Relaxed crystal structures

La2Si2O7 (P21/m), relaxed in r2SCAN:
{"group": "P2_1/m", "cell": {"a": 5.124, "b": 8.666, "c": 7.614, "beta": 105.49}, "sites": [["La", "4f", 0.2434, 0.0032, 0.7512], ["Si", "2e", 0.7344, 0.25, 0.6459], ["Si", "2e", 0.1398, 0.25, 0.0618], ["O", "4f", 0.7934, 0.0943, 0.5464], ["O", "2e", 0.4493, 0.25, 0.696], ["O", "2e", 0.9896, 0.25, 0.8372], ["O", "4f", 0.3129, 0.0914, 0.0866], ["O", "2e", 0.9147, 0.25, 0.1747]]}

La3YSi4O14 (P1), relaxed in r2SCAN:
{"group": "P1", "cell": {"a": 5.108, "b": 8.522, "c": 7.544, "alpha": 90.03, "beta": 106.34, "gamma": 89.91}, "sites": [["Y", "1a", 0.2447, 0.0053, 0.7516], ["La", "1a", 0.7636, 0.5035, 0.247], ["La", "1a", 0.757, 0.9961, 0.252], ["La", "1a", 0.236, 0.4984, 0.7528], ["Si", "1a", 0.7291, 0.2422, 0.6462], ["Si", "1a", 0.271, 0.7533, 0.3604], ["Si", "1a", 0.1441, 0.2459, 0.0622], ["Si", "1a", 0.8566, 0.7579, 0.933], ["O", "1a", 0.8092, 0.0833, 0.5569], ["O", "1a", 0.2058, 0.5936, 0.4552], ["O", "1a", 0.2216, 0.9084, 0.4691], ["O", "1a", 0.7811, 0.3995, 0.541], ["O", "1a", 0.4418, 0.2378, 0.6947], ["O", "1a", 0.5545, 0.7485, 0.3088], ["O", "1a", 0.9882, 0.2517, 0.8377], ["O", "1a", 0.012, 0.7597, 0.1632], ["O", "1a", 0.3103, 0.0827, 0.0768], ["O", "1a", 0.6971, 0.5909, 0.9076], ["O", "1a", 0.663, 0.911, 0.9065], ["O", "1a", 0.3206, 0.4063, 0.0888], ["O", "1a", 0.9261, 0.2469, 0.18], ["O", "1a", 0.0838, 0.7652, 0.8216]]}

La2Si2O7 (P21/c), relaxed in r2SCAN:
{"group": "P2_1/c", "cell": {"a": 4.713, "b": 11.574, "c": 5.883, "beta": 95.58}, "sites": [["La", "4e", 0.877, 0.3522, 0.0943], ["Si", "4e", 0.3619, 0.3913, 0.6345], ["O", "2b", 0.5, 0.5, 0.5], ["O", "4e", 0.2164, 0.4444, 0.854], ["O", "4e", 0.1318, 0.3227, 0.4616], ["O", "4e", 0.6196, 0.3062, 0.7323]]}

La2Si2O7 (P-1), relaxed in r2SCAN:
{"group": "P-1", "cell": {"a": 6.865, "b": 6.881, "c": 6.784, "alpha": 91.79, "beta": 70.27, "gamma": 91.39}, "sites": [["La", "2i", 0.5561, 0.2341, 0.3093], ["La", "2i", 1.0057, 0.6634, 0.2525], ["Si", "2i", 0.4794, 0.2456, 0.8166], ["Si", "2i", 0.0879, 0.1821, 0.2015], ["O", "2i", 0.5948, 0.0882, 0.6352], ["O", "2i", 0.386, 0.3985, 0.6926], ["O", "2i", 0.6321, 0.328, 0.9362], ["O", "2i", 0.292, 0.1281, 0.9943], ["O", "2i", 0.9582, 0.9891, 0.2823], ["O", "2i", 0.9375, 0.3263, 0.1309], ["O", "2i", 0.1697, 0.3173, 0.3626]]}

LaYTiO5 (P21/m), relaxed in r2SCAN:
{"group": "P2_1/m", "cell": {"a": 6.082, "b": 3.794, "c": 10.007, "beta": 92.57}, "sites": [["La", "2e", 0.3906, 0.25, 0.1562], ["Y", "2e", 0.7449, 0.25, 0.4819], ["Ti", "2e", 0.134, 0.25, 0.7826], ["O", "2e", 0.3933, 0.25, 0.3992], ["O", "2e", 0.8713, 0.25, 0.853], ["O", "2e", 0.3865, 0.25, 0.9042], ["O", "2e", 0.0829, 0.25, 0.5954], ["O", "2e", 0.7892, 0.25, 0.2466]]}

LaCeTiO5 (P21/m), relaxed in r2SCAN:
{"group": "P2_1/m", "cell": {"a": 6.22, "b": 3.868, "c": 10.114, "beta": 92.59}, "sites": [["La", "2e", 0.3951, 0.25, 0.1522], ["Ce", "2e", 0.7444, 0.25, 0.4864], ["Ti", "2e", 0.1331, 0.25, 0.7874], ["O", "2e", 0.3934, 0.25, 0.3916], ["O", "2e", 0.8689, 0.25, 0.8494], ["O", "2e", 0.3882, 0.25, 0.9051], ["O", "2e", 0.0889, 0.25, 0.6016], ["O", "2e", 0.7937, 0.25, 0.2372]]}

La3YTi2O10 (Pm), relaxed in r2SCAN:
{"group": "Pm", "cell": {"a": 6.179, "b": 3.85, "c": 10.047, "beta": 92.77}, "sites": [["La", "1a", 0.3937, 0, 0.1539], ["La", "1b", 0.6051, 0.5, 0.8459], ["Y", "1a", 0.7403, 0, 0.4831], ["La", "1b", 0.2504, 0.5, 0.513], ["Ti", "1a", 0.1268, 0, 0.7882], ["Ti", "1b", 0.8619, 0.5, 0.218], ["O", "1a", 0.4017, 0, 0.3959], ["O", "1b", 0.6105, 0.5, 0.6081], ["O", "1a", 0.8705, 0, 0.8605], ["O", "1b", 0.1338, 0.5, 0.1638], ["O", "1a", 0.386, 0, 0.9052], ["O", "1b", 0.6115, 0.5, 0.0969], ["O", "1a", 0.0653, 0, 0.602], ["O", "1b", 0.8875, 0.5, 0.4044], ["O", "1a", 0.7921, 0, 0.2436], ["O", "1b", 0.2026, 0.5, 0.7627]]}

La2CeYTi2O10 (Pm), relaxed in r2SCAN:
{"group": "Pm", "cell": {"a": 6.174, "b": 3.839, "c": 9.997, "beta": 92.55}, "sites": [["La", "1a", 0.3937, 0, 0.1539], ["Ce", "1b", 0.6014, 0.5, 0.8469], ["Y", "1a", 0.7378, 0, 0.4854], ["La", "1b", 0.2477, 0.5, 0.5147], ["Ti", "1a", 0.1223, 0, 0.7904], ["Ti", "1b", 0.861, 0.5, 0.2179], ["O", "1a", 0.4002, 0, 0.3973], ["O", "1b", 0.6076, 0.5, 0.6118], ["O", "1a", 0.8632, 0, 0.8615], ["O", "1b", 0.1338, 0.5, 0.1643], ["O", "1a", 0.3848, 0, 0.9052], ["O", "1b", 0.6119, 0.5, 0.095], ["O", "1a", 0.062, 0, 0.6033], ["O", "1b", 0.8849, 0.5, 0.4054], ["O", "1a", 0.7905, 0, 0.2437], ["O", "1b", 0.1983, 0.5, 0.7652]]}

La2CeYTi2O10 (Pm), relaxed in PBEsol:
{"group": "Pm", "cell": {"a": 6.135, "b": 3.805, "c": 9.907, "beta": 92.25}, "sites": [["La", "1a", 0.3937, 0, 0.1539], ["Ce", "1b", 0.5923, 0.5, 0.8456], ["Y", "1a", 0.7341, 0, 0.4853], ["La", "1b", 0.2438, 0.5, 0.5139], ["Ti", "1a", 0.1166, 0, 0.7899], ["Ti", "1b", 0.8592, 0.5, 0.2167], ["O", "1a", 0.3967, 0, 0.3976], ["O", "1b", 0.6033, 0.5, 0.613], ["O", "1a", 0.8516, 0, 0.8586], ["O", "1b", 0.1347, 0.5, 0.1639], ["O", "1a", 0.3821, 0, 0.906], ["O", "1b", 0.6098, 0.5, 0.0909], ["O", "1a", 0.0579, 0, 0.6021], ["O", "1b", 0.8831, 0.5, 0.4062], ["O", "1a", 0.7845, 0, 0.2433], ["O", "1b", 0.1989, 0.5, 0.765]]}

La2CeYTi2O10 (Pmn21), relaxed in r2SCAN:
{"group": "Pmn2_1", "cell": {"a": 3.845, "b": 10.795, "c": 11.442}, "sites": [["La", "2a", 0, 0.8576, 0.222], ["La", "2a", 0, 0.3497, 0.2948], ["Y", "2a", 0, 0.8889, 0.5595], ["Ce", "2a", 0, 0.3813, 0.9544], ["Ti", "2a", 0, 0.9358, 0.8843], ["Ti", "2a", 0, 0.4367, 0.6358], ["O", "2a", 0, 0.2354, 0.1138], ["O", "2a", 0, 0.9875, 0.0417], ["O", "2a", 0, 0.0067, 0.7315], ["O", "2a", 0, 0.2749, 0.6686], ["O", "2a", 0, 0.0145, 0.3881], ["O", "2a", 0, 0.7504, 0.4094], ["O", "2a", 0, 0.4818, 0.4768], ["O", "2a", 0, 0.5182, 0.7827], ["O", "2a", 0, 0.7734, 0.8675], ["O", "2a", 0, 0.514, 0.133]]}
